Relaxed point defects in AlIn8As9 (I-4m2)

Each is one defect in a periodic cell, named by the atoms that it adds and removes. Nearby atoms may have rearranged, and its site needn't be the most stable one. Unless it was free, the lattice is the bulk crystal's, which may come from another functional.

One As vacancy (Al3As26In24, charge -3), relaxed in r2SCAN+rVV10:
53
Lattice="6.3996 -6.3996 -9.0446 -6.3996 -6.3996 -9.0446 6.3996 6.3996 -9.0446" pbc="T T T"
In 4.295 -4.306 -24.109
As 4.392 -6.433 -22.544
As 6.456 -4.362 -19.725
As 2.155 -8.526 -19.598
As 2.24 -4.245 -19.556
In 0.005 -8.549 -18.09
In 0.079 -4.137 -18.06
In 4.471 -3.744 -18.066
In 8.453 -0.099 -18.069
In 8.483 -4.217 -18.034
Al -0.004 -0.054 -18.048
In 4.07 -0.721 -17.928
As 0.01 -10.772 -16.654
As 0.024 -6.369 -16.587
As 4.425 -6.218 -16.601
As 0.169 -1.996 -16.53
As 8.32 -2.146 -16.424
In 5.777 -2.239 -15.343
In 2.675 -1.935 -15.321
In 10.68 -2.105 -15.222
In 2.23 -6.31 -15.105
In 2.157 2.084 -15.072
In 6.344 2.091 -15.08
Al 6.37 -6.377 -15.046
As -2.151 -8.536 -13.555
As 2.189 -8.492 -13.621
As 6.404 -4.361 -13.649
As -2.123 -4.229 -13.584
As 2.188 -4.146 -13.634
As 6.386 -0.08 -13.614
As 2.029 0.003 -13.469
In 0.055 -8.522 -12.084
In 0.048 -4.284 -12.094
In 4.3 -4.35 -12.064
Al 0.014 -0.004 -12.071
In 8.542 0.029 -12.093
In 4.263 0.065 -12.061
In 4.294 -8.503 -12.018
As 4.269 -2.134 -10.566
As 0.014 -2.047 -10.641
As -4.413 -6.408 -10.469
As -0.147 -6.427 -10.494
As 4.284 2.162 -10.469
As 4.336 -6.414 -10.4
In -2.086 -2.13 -9.032
In 2.118 -2.119 -9.04
As -2.142 -4.492 -7.635
As 2.125 -4.293 -7.536
As 2.003 0 -7.45
In 4.248 0.012 -6.032
As -0.048 -2.057 -4.641
In 2.04 -2.115 -3.015
In 2.112 2.098 -3.03

One As vacancy (Al3As26In24, charge +1), relaxed in r2SCAN+rVV10:
53
Lattice="6.3996 -6.3996 -9.0446 -6.3996 -6.3996 -9.0446 6.3996 6.3996 -9.0446" pbc="T T T"
In 4.302 -4.275 -24.124
As 4.391 -6.396 -22.55
In 2.189 -6.405 -21.114
Al 6.345 -6.391 -21.048
As 6.385 -4.326 -19.677
As 2.134 -8.537 -19.59
As 2.217 -4.238 -19.58
In 4.358 -3.996 -17.991
In 4.29 -0.352 -17.978
As 0 -10.768 -16.664
As 8.566 -2.142 -16.674
As -0.043 -2.037 -16.72
As -0.011 -6.392 -16.599
As 4.399 -6.3 -16.557
In 2.125 -10.67 -15.119
In 2.173 -6.392 -15.149
Al 6.386 -6.4 -15.089
In 6.518 -2.164 -15.085
In 10.66 -2.109 -15.074
In 1.73 -2.086 -14.832
As 6.384 -4.373 -13.655
As -2.139 -8.53 -13.573
As 2.182 -8.515 -13.62
As -2.154 -4.273 -13.587
As 6.39 0.004 -13.596
As 2.143 -4.298 -13.544
As 1.994 0.081 -13.43
In 0.043 -8.552 -12.125
In 4.258 -0.018 -12.061
In -4.271 -4.298 -12.038
In -0.051 -4.253 -12.039
In 4.31 -4.26 -12.035
As -0.019 -6.44 -10.553
As -0.003 -2.036 -10.62
As 4.287 2.145 -10.588
As 4.424 -6.4 -10.504
As 4.245 -2.126 -10.527
As -4.328 -6.436 -10.433
Al -6.375 -6.374 -9.052
In 2.18 -6.376 -9.121
In 2.122 2.069 -9.102
In 6.437 2.127 -9.1
In 6.399 -2.157 -9.043
In -2.108 -2.122 -9.048
In 2.089 -2.114 -9.024
As -2.132 -4.398 -7.59
As 2.154 -4.282 -7.547
As 2.003 0.007 -7.469
In -0.007 -4.233 -6.076
In 4.23 -0.015 -6.06
As 0.012 -2.031 -4.638
In -2.079 -2.101 -3.052
In 2.093 -2.104 -3.028

One As vacancy (Al3As26In24, charge -1), loosely relaxed in r2SCAN+rVV10:
53
Lattice="6.3996 -6.3996 -9.0446 -6.3996 -6.3996 -9.0446 6.3996 6.3996 -9.0446" pbc="T T T"
In 4.241 -4.312 -24.047
As 4.348 -6.423 -22.469
Al 6.392 -6.366 -21.077
In 2.125 -6.368 -21.032
As 6.451 -4.303 -19.724
As 2.062 -8.526 -19.508
As 2.063 -4.252 -19.495
In 4.283 -8.476 -18.064
In 4.338 -4.273 -18.15
In 0.22 -4.677 -17.509
As -0.031 -10.862 -16.577
As 0.015 -2.093 -16.59
As 4.24 -2.131 -16.575
As 8.545 -2.139 -16.588
As 4.469 -6.352 -16.524
In 2.026 -6.12 -15.505
In 6.397 -2.148 -15.097
In 2.119 -10.62 -15.044
In -2.116 -2.125 -15.033
In 2.121 -2.027 -14.992
As -2.15 -8.45 -13.682
As 2.126 -8.336 -13.739
As -2.142 -4.394 -13.704
As 6.407 -4.352 -13.635
As 2.146 -4.245 -13.578
As 6.391 -0.01 -13.546
As 2.039 0.089 -13.42
In 0.004 -8.531 -12.192
In 4.295 -4.322 -12.073
In -0.045 -4.237 -12.139
In 4.267 0.084 -11.979
As -0.061 -2.038 -10.672
As -0.016 -6.397 -10.604
As 4.152 -2.136 -10.555
As -4.39 -6.404 -10.475
As 4.374 -6.418 -10.469
As 4.492 2.133 -10.356
In -2.15 -6.409 -9.065
In 2.124 -6.411 -9.072
In 2.165 2.095 -9.086
Al 6.396 6.312 -9.052
In 6.242 -2.29 -9.024
In 1.991 -2.098 -9.022
As -2.146 -4.266 -7.542
As 2.123 -4.282 -7.54
As 1.97 0.013 -7.47
In 4.509 -0.061 -6.574
In -0.008 -4.255 -6.024
Al 0.019 0.01 -6.008
As -0.002 -2.032 -4.6
In -2.122 -2.133 -3.026
In 2.122 -2.121 -3.03
In 2.14 2.097 -3.041

One As vacancy (Al3As26In24, charge -2, atomic moments summing to 0.5 μB), relaxed in r2SCAN+rVV10:
53
Lattice="6.3996 -6.3996 -9.0446 -6.3996 -6.3996 -9.0446 6.3996 6.3996 -9.0446" pbc="T T T"
In 4.298 -4.293 -24.124
As 4.401 -6.417 -22.553
As 6.441 -4.347 -19.727
As 2.144 -8.54 -19.602
As 2.162 -4.251 -19.625
In 4.362 -3.81 -18.163
In 4.241 -0.633 -18.073
In 8.452 -4.199 -18.011
In 0.066 -4.141 -18.046
Al 0.045 -0.061 -18.027
In 8.492 -0.099 -18.042
As 0.016 -10.769 -16.662
As 0.023 -6.373 -16.594
As 4.407 -6.205 -16.631
As 0.232 -2.007 -16.507
As 8.277 -2.132 -16.385
In 5.745 -2.146 -15.171
In 10.693 -2.1 -15.195
Al 6.352 -6.366 -15.079
In 2.226 -6.338 -15.12
In 2.686 -2.04 -15.137
In 2.165 2.069 -15.1
As -2.144 -8.53 -13.573
As 2.218 -8.52 -13.649
As 6.36 -4.364 -13.646
As -2.14 -4.241 -13.596
As 2.179 -4.233 -13.567
As 6.361 -0.005 -13.562
As 2.032 0.015 -13.459
In 0.074 -8.545 -12.138
In 0.014 -4.253 -12.098
Al 0.011 -0.003 -12.064
In 8.561 -0.007 -12.11
In 4.291 -4.373 -12.006
In 4.237 0.088 -12.011
In 4.298 4.292 -12.017
As -0.029 -6.428 -10.573
As 4.257 -2.133 -10.562
As 0.006 -2.039 -10.637
As -4.374 -6.428 -10.472
As 4.377 -6.446 -10.366
As 4.258 2.188 -10.435
In 6.394 -2.148 -9.051
In -2.097 -2.134 -9.043
In 2.11 -2.114 -9.039
As -2.136 -4.511 -7.663
As 2.125 -4.286 -7.538
As 1.993 0.006 -7.457
In -0.06 -4.281 -6.058
In 4.245 0.007 -6.056
As -0.064 -2.033 -4.661
In 2.039 -2.106 -3.063
In 2.101 2.1 -3.042

One As vacancy (Al3As26In24, charge -4, atomic moments summing to 0.6 μB), relaxed in r2SCAN+rVV10:
53
Lattice="6.3996 -6.3996 -9.0446 -6.3996 -6.3996 -9.0446 6.3996 6.3996 -9.0446" pbc="T T T"
In 4.292 -4.302 -24.123
As 4.396 -6.432 -22.562
In 6.409 -2.152 -21.06
As 6.344 -4.384 -19.657
As 2.158 -8.513 -19.643
As 2.285 -4.259 -19.536
In 8.452 -4.227 -18.068
In 0.096 -4.149 -18.09
In 8.446 -0.094 -18.084
Al 0.016 -0.047 -18.067
In 4.4 -3.764 -17.821
In 4.142 -0.603 -17.799
As 0.012 -10.76 -16.665
As 0.044 -6.376 -16.593
As 0.168 -2.003 -16.56
As 4.435 -6.332 -16.543
As 8.324 -2.15 -16.448
In 5.745 -2.21 -15.438
In 2.708 -2.024 -15.412
In 10.684 -2.103 -15.242
In 2.234 -6.359 -15.07
In 2.149 2.102 -15.057
In 6.338 2.129 -15.069
As 6.399 -4.347 -13.698
As 6.384 -0.077 -13.657
As -2.147 -8.53 -13.561
As 2.149 -8.515 -13.552
As -2.123 -4.223 -13.597
As 2.182 -4.166 -13.646
As 2.017 -0.037 -13.528
In 4.306 -4.354 -12.091
In 0.061 -4.298 -12.107
Al 0.03 0.027 -12.081
In 4.251 0.057 -12.111
In 8.522 0.066 -12.12
In 4.297 4.286 -12.003
In 8.488 4.291 -11.996
As 0.016 -2.04 -10.673
As 4.272 -2.133 -10.589
As -0.16 -6.405 -10.492
As 4.277 2.133 -10.475
As -4.357 -6.38 -10.438
As 4.344 -6.406 -10.401
In -2.087 -2.111 -9.055
In 2.115 -2.115 -9.061
In 6.418 -2.144 -9.073
As -2.151 -4.371 -7.616
As 2.114 -4.285 -7.545
As 2.005 -0.006 -7.454
Al -0.016 -0.015 -5.974
In 4.26 0.019 -6.048
As -0.003 -2.057 -4.574
In 2.089 2.088 -3.053

One Al vacancy (Al2As27In24, charge -3), loosely relaxed in r2SCAN+rVV10:
53
Lattice="6.3996 -6.3996 -9.0446 -6.3996 -6.3996 -9.0446 6.3996 6.3996 -9.0446" pbc="T T T"
As 4.415 -6.401 -22.574
In 2.184 -6.406 -21.157
As 6.403 -4.367 -19.672
As 2.113 -8.534 -19.613
As 2.12 -4.275 -19.615
In 4.276 -4.279 -18.095
In -0.002 -8.59 -18.015
In 0.009 -4.214 -18.014
As 0 -10.89 -16.814
As 0.016 -1.914 -16.813
As 4.218 -2.113 -16.598
As 8.595 -2.109 -16.6
As -0.001 -6.402 -16.543
As 4.386 -6.403 -16.502
In 6.408 -2.157 -15.154
In -1.982 -10.643 -15.127
In 1.983 -10.649 -15.127
In -1.972 -2.156 -15.131
In 1.994 -2.159 -15.123
In 2.163 -6.405 -15.037
As 6.4 -4.35 -13.665
As 6.403 -0.003 -13.612
As -2.182 -8.54 -13.516
As 2.179 -8.544 -13.519
As -2.184 -4.259 -13.518
As 2.178 -4.265 -13.519
As 1.989 -0.003 -13.524
In 0 -8.515 -12.056
In -0.002 -4.289 -12.058
Al 0 -0.004 -12.056
In 4.225 0.002 -12.111
In 4.337 -8.399 -11.974
In 4.335 -4.398 -11.975
As 4.284 -2.128 -10.57
As -0.001 -2.039 -10.626
As 4.291 2.131 -10.568
As -0.004 -6.401 -10.476
As -4.779 -6.406 -10.289
As 4.764 -6.396 -10.307
In -2.349 -6.403 -9.184
In 2.345 -6.398 -9.187
In 2.128 -2.124 -9.05
In 2.134 2.124 -9.052
In -2.129 -2.129 -9.049
As -2.188 -4.294 -7.552
As 2.188 -4.291 -7.555
As 2.013 -0.001 -7.457
In 0.002 -4.247 -6.107
Al -0.001 -0.002 -6.004
In 4.237 0 -5.991
As 0.002 -2.052 -4.621
In 2.062 -1.999 -2.923
In 2.06 1.991 -2.923

One Al vacancy (Al2As27In24, charge -2, atomic moments summing to 0.6 μB), relaxed in r2SCAN+rVV10:
53
Lattice="6.3996 -6.3996 -9.0446 -6.3996 -6.3996 -9.0446 6.3996 6.3996 -9.0446" pbc="T T T"
As 4.413 -6.402 -22.567
In 2.178 -6.404 -21.158
As 6.403 -4.361 -19.675
As 2.126 -8.549 -19.625
As 2.131 -4.258 -19.624
In 0.002 -8.582 -18.073
In 4.281 -4.277 -18.092
In 0.006 -4.221 -18.074
As 0.002 -10.842 -16.745
As 0.013 -1.961 -16.746
As -0.002 -6.402 -16.558
As 4.231 -2.108 -16.601
As 8.583 -2.105 -16.605
As 4.394 -6.403 -16.504
In -2.023 -10.655 -15.112
In 2.026 -10.655 -15.112
In 2.169 -6.402 -15.057
In 6.41 -2.163 -15.145
In -2.015 -2.15 -15.116
In 2.034 -2.147 -15.109
As 6.402 -4.353 -13.648
As 6.403 -0.002 -13.607
As -2.178 -8.534 -13.524
As 2.171 -8.534 -13.527
As -2.177 -4.268 -13.525
As 2.17 -4.27 -13.525
As 1.994 -0.002 -13.517
In -0.002 -8.512 -12.059
In -0.003 -4.292 -12.058
In 4.231 0 -12.112
In 4.322 -8.376 -11.986
In -4.324 -4.433 -11.976
In 4.323 -4.421 -11.986
Al 0.001 -0.003 -12.049
As 4.275 -2.146 -10.579
As 0.001 -2.043 -10.63
As 4.279 2.146 -10.58
As -0.005 -6.402 -10.477
As -4.749 -6.405 -10.27
As 4.731 -6.398 -10.291
In -2.333 -6.403 -9.191
In 2.327 -6.4 -9.196
In -2.124 -2.129 -9.048
In 2.125 -2.124 -9.048
In 2.129 2.123 -9.049
As -2.175 -4.298 -7.556
As 2.178 -4.296 -7.559
As 2.003 -0.001 -7.457
In 0.003 -4.241 -6.1
Al -0.002 -0.002 -5.992
In 4.229 -0.002 -6.009
As 0.002 -2.051 -4.603
In 2.074 -1.976 -2.931

One In vacancy (Al3As27In23, charge -3), relaxed in r2SCAN+rVV10:
53
Lattice="6.3996 -6.3996 -9.0446 -6.3996 -6.3996 -9.0446 6.3996 6.3996 -9.0446" pbc="T T T"
As 4.386 -6.375 -22.543
In 2.133 -10.561 -21.001
In 2.187 -6.534 -21.029
As 6.374 -4.365 -19.695
As 2.19 -4.282 -19.609
As 2.586 -8.54 -19.387
In 0.201 -8.566 -18.247
In 0.038 -4.265 -18.107
In 8.476 -4.307 -18.091
Al 0.014 0.009 -18.068
In 4.319 -4.379 -17.992
As 0.034 -10.748 -16.675
As 0.007 -2.04 -16.654
As 4.461 -6.595 -16.638
As 0.069 -6.436 -16.607
As 4.247 -2.139 -16.572
As 8.527 -2.129 -16.58
In 2.314 -6.388 -15.16
Al 6.313 -6.338 -15.073
In -2.105 -2.116 -15.051
In 2.218 2.036 -15.126
In 2.108 -2.125 -15.023
In 6.381 -2.147 -15.042
As 2.153 -8.552 -13.617
As -2.146 -8.535 -13.599
As -2.148 -4.299 -13.575
As 6.437 -4.348 -13.581
As 2.104 -4.296 -13.527
As 6.426 0.022 -13.538
As 1.967 -0.012 -13.439
In 0.018 -8.543 -12.096
In 4.235 -0.048 -12.064
In 4.29 -4.247 -12.042
In -0.038 -4.102 -11.985
Al -0.044 -0.101 -11.967
As -0.051 -6.381 -10.568
As -4.383 -6.398 -10.477
As 4.388 -6.398 -10.464
As 4.25 -2.134 -10.462
As 4.26 2.128 -10.549
As -0.413 -2.012 -10.44
In 1.901 -2.09 -9.162
In 2.122 -6.376 -9.07
In -2.177 -6.32 -8.955
As -2.189 -4.039 -7.725
As 2.083 -4.229 -7.555
As 1.972 -0.015 -7.455
In -0.151 -4.267 -6.125
In 4.287 -4.291 -6.095
In 4.26 -0.005 -6.117
As -0.009 -2.031 -4.642
In -2.103 -2.108 -3.035
In 2.083 -2.112 -3.031

One In vacancy (Al3As27In23, charge -2, atomic moments summing to 0.6 μB), relaxed in r2SCAN+rVV10:
53
Lattice="6.3996 -6.3996 -9.0446 -6.3996 -6.3996 -9.0446 6.3996 6.3996 -9.0446" pbc="T T T"
As 4.386 -6.377 -22.539
In 2.131 -10.547 -21.01
In 2.191 -6.551 -21.035
As 6.394 -4.377 -19.705
As 2.162 -4.292 -19.621
As 2.594 -8.545 -19.359
In 0.199 -8.569 -18.251
In 4.31 -4.353 -18.075
In 0.024 -4.262 -18.101
In 8.483 -4.304 -18.089
Al 0.009 0.009 -18.066
As 0.02 -10.746 -16.679
As -0.001 -2.039 -16.656
As 4.44 -6.504 -16.568
As 0.048 -6.438 -16.615
As 4.25 -2.138 -16.576
As 8.535 -2.129 -16.583
In 2.247 -6.396 -15.133
Al 6.368 -6.36 -15.055
In 6.394 -2.148 -15.054
In 2.171 2.051 -15.111
In -2.105 -2.115 -15.049
In 2.098 -2.123 -15.04
As 2.144 -8.552 -13.596
As -2.145 -8.536 -13.6
As -2.148 -4.295 -13.57
As 6.431 -4.344 -13.589
As 2.109 -4.282 -13.527
As 6.424 0.008 -13.535
As 1.979 -0.018 -13.446
In 0.003 -8.545 -12.091
In 4.237 -0.05 -12.062
In 4.293 -4.247 -12.04
In -0.039 -4.093 -11.991
Al -0.038 -0.115 -11.979
As -0.031 -6.372 -10.578
As 4.258 2.125 -10.552
As -4.397 -6.391 -10.49
As 4.387 -6.395 -10.467
As 4.256 -2.135 -10.465
As -0.407 -2.009 -10.425
In 1.912 -2.091 -9.172
In 2.13 -6.376 -9.066
In -2.179 -6.339 -9.031
As -2.18 -4.098 -7.668
As 2.097 -4.225 -7.564
As 1.987 -0.019 -7.466
In -0.1 -4.262 -6.104
In 4.285 -4.295 -6.091
In 4.257 -0.003 -6.108
As -0.004 -2.04 -4.623
In -2.105 -2.108 -3.025
In 2.097 -2.114 -3.034

One interstitial As atom (Al3As28In24, charge +1), loosely relaxed in r2SCAN+rVV10:
55
Lattice="6.3996 -6.3996 -9.0446 -6.3996 -6.3996 -9.0446 6.3996 6.3996 -9.0446" pbc="T T T"
As 4.459 -6.395 -22.583
In 2.262 -6.372 -21.143
As 2.266 -8.538 -19.672
As 6.45 -4.372 -19.731
As 2.171 -4.255 -19.611
In 4.354 -4.315 -18.16
In 0.172 -8.567 -18.14
In 0.034 -4.257 -18.131
In 8.441 -0.08 -17.989
In 8.364 -4.218 -17.934
As 0.053 -10.763 -16.694
As 4.22 -2.136 -16.706
As -0.217 -2.037 -16.73
As 0.043 -6.415 -16.628
As 4.492 -6.414 -16.571
As 8.199 -2.12 -16.361
In 1.963 -2.112 -15.398
In 2.257 -6.483 -15.212
In -2.048 -10.682 -15.1
In 10.508 -2.111 -15.084
In 5.922 -2.126 -14.738
As -2.125 -8.538 -13.592
As 2.176 -8.543 -13.613
As 6.446 -4.447 -13.623
As -2.093 -4.284 -13.621
As 2.197 -4.314 -13.613
As 2.081 0.025 -13.527
As 6.459 0.13 -13.519
As 3.295 -2.134 -12.869
In 0.024 -8.566 -12.118
In -4.219 -4.32 -12.089
In 0.045 -4.25 -12.119
Al 0.055 -0.01 -12.083
In 4.443 -4.587 -11.967
In 4.394 0.312 -11.95
As 0.092 -2.042 -10.701
As 0.03 -6.409 -10.623
As -4.392 -6.402 -10.483
As 4.314 -2.13 -10.547
As 4.161 2.292 -10.372
As 4.312 -6.543 -10.329
In -2.125 -6.378 -9.143
In -1.986 -2.115 -9.11
In 2.134 -2.106 -9.064
Al -6.391 -6.398 -9.048
As -2.034 -4.26 -7.606
As 2.207 -4.262 -7.567
As 2.036 -0.022 -7.462
In -4.192 -4.238 -6.142
In 0.081 -4.189 -6.07
In 4.278 -0.02 -6.081
Al 0.047 -0.038 -6.023
As 0.022 -2.03 -4.586
In -2.09 -2.115 -3.032
In 2.136 -2.101 -3.024

One interstitial As atom (Al3As28In24, charge -1), loosely relaxed in r2SCAN+rVV10:
55
Lattice="6.3996 -6.3996 -9.0446 -6.3996 -6.3996 -9.0446 6.3996 6.3996 -9.0446" pbc="T T T"
As 4.375 -6.393 -22.57
In 2.177 -6.444 -21.114
As 2.182 -8.564 -19.579
As 2.12 -4.303 -19.599
As 6.389 -5.662 -19.119
As 6.401 -2.999 -19.043
In 0 -4.27 -18.05
In 4.245 -4.306 -18.086
In 4.258 -0.088 -18.066
In 8.537 -0.108 -18.067
As 0 -10.794 -16.711
As -0.002 -6.437 -16.561
As -0.003 -2.059 -16.63
As 4.166 -2.175 -16.476
As 8.623 -2.202 -16.488
As 4.35 -6.391 -16.411
In 10.669 2.055 -15.172
In 6.399 -2.209 -15.104
In 2.152 -6.409 -15.045
In -2.079 -2.14 -15
In 2.068 -2.13 -14.996
In 6.4 2.109 -15.047
As -2.22 -8.604 -13.646
As 2.207 -8.598 -13.641
As 6.398 -4.394 -13.603
As 6.404 -0.058 -13.561
As -2.081 -4.304 -13.511
As 2.075 -4.298 -13.509
As 2.032 0.014 -13.523
In -0.009 -8.582 -12.348
Al 0.007 -0.141 -12.211
In 4.266 -4.326 -12.056
In 4.235 -0.045 -12.07
In 4.297 4.26 -12.04
In 8.494 4.262 -12.04
In -0.004 -4.327 -11.907
As 0.001 -2.097 -10.599
As 4.278 2.093 -10.554
As -0.004 -6.508 -10.543
As -4.375 -6.437 -10.454
As 4.368 -6.437 -10.456
As 4.219 -2.165 -10.534
In 6.401 -2.159 -9.088
In 2.147 2.057 -9.05
In -2.075 -2.076 -8.989
In 2.077 -2.097 -8.989
Al 6.396 6.345 -9.042
As -2.097 -4.301 -7.569
As 2.097 -4.32 -7.569
As 2.043 -0.013 -7.365
In -4.268 -4.333 -6.127
Al -0.005 -0.018 -5.981
In 4.244 -0.017 -6.003
As -0.005 -2.066 -4.589
In 2.131 2.073 -3.011

One interstitial As atom (Al3As28In24, charge -3), relaxed in r2SCAN+rVV10:
55
Lattice="6.3996 -6.3996 -9.0446 -6.3996 -6.3996 -9.0446 6.3996 6.3996 -9.0446" pbc="T T T"
In 4.335 -8.375 -24.063
In 4.328 -4.353 -24.068
In 8.496 -4.275 -24.089
As 4.308 -6.361 -22.386
In 6.384 -2.144 -21.078
Al 6.364 -6.362 -21.017
In 2.154 -6.364 -20.745
As 2.128 -8.706 -19.565
As 6.355 -4.324 -19.586
As 2.139 -4.019 -19.571
As 2.033 -1.443 -19.195
In 0.078 -8.545 -17.983
In 4.195 -8.507 -17.991
In 0.083 -4.157 -17.991
In 4.203 -4.212 -17.99
In 8.499 -4.242 -18.049
As -0.032 -10.811 -16.599
As 0.076 -6.349 -16.559
As -0.024 -1.898 -16.598
As 4.352 -6.36 -16.498
As 8.558 -2.068 -16.539
As 4.283 -1.999 -16.532
Al 6.332 -6.357 -15.08
In -2.071 -6.341 -15.104
In 6.389 -2.026 -15.052
In 6.378 2.087 -15.053
In 2.187 -6.353 -14.994
In 2.106 -2.041 -15.046
As 6.261 -4.274 -13.77
As -2.035 -8.552 -13.677
As -2.061 -4.158 -13.645
As 2.16 -8.518 -13.502
As 2.159 -4.193 -13.497
As 1.995 0.041 -13.389
As 6.489 0.034 -13.441
In -0.018 -4.179 -12.033
In 4.339 -4.228 -11.993
In 4.266 0.042 -12.025
As 0.001 -6.362 -10.55
As 4.297 -2.084 -10.454
As -0.047 -1.998 -10.538
As 4.3 2.173 -10.461
As 4.482 -6.357 -10.446
As -4.372 -4.87 -10.175
In -2.297 -6.355 -9.226
Al -6.156 -6.347 -9.159
In 2.203 -6.361 -9.059
In 2.096 -2.076 -9
As -2.128 -4.32 -7.489
As 2.15 -4.254 -7.494
As 2.016 0.042 -7.415
As -0.135 -2.051 -4.737
In 2.089 1.347 -3.668
In 2.108 -1.378 -3.648
In -2.058 -2.084 -2.957

One interstitial As atom (Al3As28In24, charge +2, atomic moments summing to 0.5 μB), loosely relaxed in r2SCAN+rVV10:
55
Lattice="6.3996 -6.3996 -9.0446 -6.3996 -6.3996 -9.0446 6.3996 6.3996 -9.0446" pbc="T T T"
In 4.29 -8.498 -24.121
In 4.33 -4.293 -24.115
In 8.473 -4.297 -24.032
As 4.413 -6.399 -22.535
Al 6.386 -6.381 -21.06
In 6.424 -2.178 -21.105
In 10.676 -2.117 -21.058
As 6.395 -4.363 -19.657
As 2.127 -8.459 -19.62
As 2.118 -4.256 -19.565
In 4.41 -8.356 -18.058
In 4.305 -4.283 -18.093
In 8.478 -4.29 -18.058
In 4.385 -0.161 -18.082
In 8.584 -0.01 -18.072
Al 12.766 -0.028 -18.047
As 0.019 -10.759 -16.669
As 0.002 -6.373 -16.586
As 8.533 -2.137 -16.56
As -0.013 -2.041 -16.648
As 4.209 -2.195 -16.512
As 4.365 -6.331 -16.445
In 2.125 -6.391 -15.062
Al 6.392 -6.403 -15.055
In 6.393 -2.166 -15.09
In 2.043 -2.116 -15.028
In 6.513 2.15 -15.015
As 6.291 -4.374 -13.662
As -2.09 -8.529 -13.589
As 2.157 -8.519 -13.554
As -2.087 -4.269 -13.6
As 6.34 -0.02 -13.562
As 2.116 -4.27 -13.541
As 1.975 -0.014 -13.459
In 8.483 -4.297 -12.297
In 8.556 0.155 -12.192
In 8.527 4.143 -12.197
In 4.245 -4.297 -12.012
In -0.009 -4.24 -12.031
In 4.192 0.016 -12.048
As 0.06 -6.413 -10.571
As 4.22 -2.126 -10.554
As 0.033 -2.022 -10.632
As -4.401 -6.496 -10.487
As 4.391 -6.404 -10.458
As 4.217 2.133 -10.53
As -3.856 -4.274 -9.415
In 2.103 -2.086 -9.007
In 6.33 -2.103 -9.047
In 6.351 2.17 -9.048
As -2.131 -4.271 -7.487
As 2.176 -4.261 -7.54
As 1.991 0.009 -7.431
In 4.239 -0.005 -6.071
As -0.046 -2.026 -4.588

One interstitial As atom (Al3As28In24, charge -2, atomic moments summing to 0.5 μB), relaxed in r2SCAN+rVV10:
55
Lattice="6.3996 -6.3996 -9.0446 -6.3996 -6.3996 -9.0446 6.3996 6.3996 -9.0446" pbc="T T T"
In 8.494 -4.274 -24.082
In 4.302 -8.399 -24.04
In 4.301 -4.329 -24.04
As 4.297 -6.363 -22.39
In 6.395 -2.124 -21.072
Al 6.361 -6.363 -21.035
In 2.135 -6.363 -20.768
As 2.126 -8.712 -19.601
As 6.355 -4.321 -19.612
As 2.13 -4.009 -19.609
As 2.039 -1.397 -19.103
In 8.5 -4.237 -18.077
In 0.068 -8.564 -18.02
In 4.203 -8.519 -18.03
In 4.207 -4.197 -18.033
In 0.065 -4.137 -18.027
As -0.05 -10.786 -16.57
As 0.101 -6.35 -16.618
As -0.045 -1.92 -16.572
As 4.31 -6.357 -16.55
As 8.56 -2.084 -16.544
As 4.294 -2.038 -16.497
Al 6.301 -6.358 -15.164
In 2.173 -6.354 -15.006
In 6.418 -2.054 -15.035
In 2.097 -2.047 -15.037
In 6.408 2.125 -15.04
As 6.284 -4.334 -13.771
As -2.034 -8.497 -13.674
As -2.044 -4.23 -13.663
As 2.159 -8.51 -13.512
As 2.16 -4.205 -13.504
As 6.489 0.039 -13.464
As 1.993 0.038 -13.4
In 4.268 0.041 -12.051
In -0.007 -4.195 -12.026
In 4.336 -4.244 -12.001
As -0.044 -2.001 -10.563
As 0.016 -6.36 -10.527
As 4.296 -2.087 -10.488
As 4.295 2.174 -10.493
As 4.47 -6.357 -10.436
As -4.36 -4.912 -10.071
In -2.221 -6.362 -9.13
Al -6.221 -6.345 -9.099
In 2.209 -6.357 -9.033
In 2.1 -2.079 -9.029
As -2.114 -4.285 -7.459
As 2.157 -4.234 -7.496
As 2.01 0.042 -7.445
In 4.345 0.043 -6.149
As -0.122 -1.99 -4.735
In 2.11 -1.496 -3.53
In 2.107 1.479 -3.542
In -2.067 -2.069 -2.961

One interstitial In atom (Al3As27In25, charge +3), relaxed in r2SCAN+rVV10:
55
Lattice="6.3996 -6.3996 -9.0446 -6.3996 -6.3996 -9.0446 6.3996 6.3996 -9.0446" pbc="T T T"
As 4.429 -6.419 -22.542
Al 6.406 -6.379 -21.063
In 6.433 -2.182 -21.087
As 6.407 -4.37 -19.664
As 2.141 -8.49 -19.644
As 2.149 -4.231 -19.562
In 2.16 -10.607 -18.082
In 4.327 -4.291 -18.087
In 8.494 -4.296 -18.077
In 4.383 -0.14 -18.099
In 8.575 -0.043 -18.107
Al 12.708 -0.082 -18.049
As -0.049 -10.776 -16.622
As 0.006 -6.37 -16.577
As -0.007 -2.067 -16.644
As 8.542 -2.145 -16.582
As 4.396 -6.374 -16.484
As 4.246 -2.181 -16.539
In 2.165 -6.41 -15.105
In 6.416 -2.166 -15.101
In -2.115 -2.119 -15.095
In 2.081 -2.129 -15.071
In 10.566 2.14 -14.963
In 6.549 2.168 -14.982
In 2.106 2.086 -14.879
As 6.337 -4.37 -13.677
As -2.092 -8.475 -13.56
As -2.096 -4.264 -13.594
As 2.148 -4.286 -13.597
As 6.377 -0.025 -13.564
As 2.161 -8.501 -13.544
As 2.001 -0.063 -13.452
In 8.493 -4.287 -12.25
In 8.579 0.155 -12.164
In 0.029 -4.255 -12.097
In 4.271 -4.32 -12.072
In 4.228 0.016 -12.057
In 4.293 4.266 -12.017
As 0.056 -2.047 -10.683
As 0.055 -6.397 -10.594
As 4.182 -2.155 -10.604
As -4.402 -6.419 -10.459
As 4.376 -6.404 -10.486
As 4.237 2.122 -10.537
In -1.953 -1.993 -9.057
In 6.254 -2.025 -9.095
In 6.374 2.159 -9.065
In 2.093 -2.067 -9.029
As 2.155 -4.267 -7.592
As -2.09 -4.287 -7.5
As 1.996 0.009 -7.45
In 4.227 0.024 -6.083
Al 0.006 0.004 -6.022
As -0.023 -2.003 -4.578
In 2.127 -2.196 -3.106
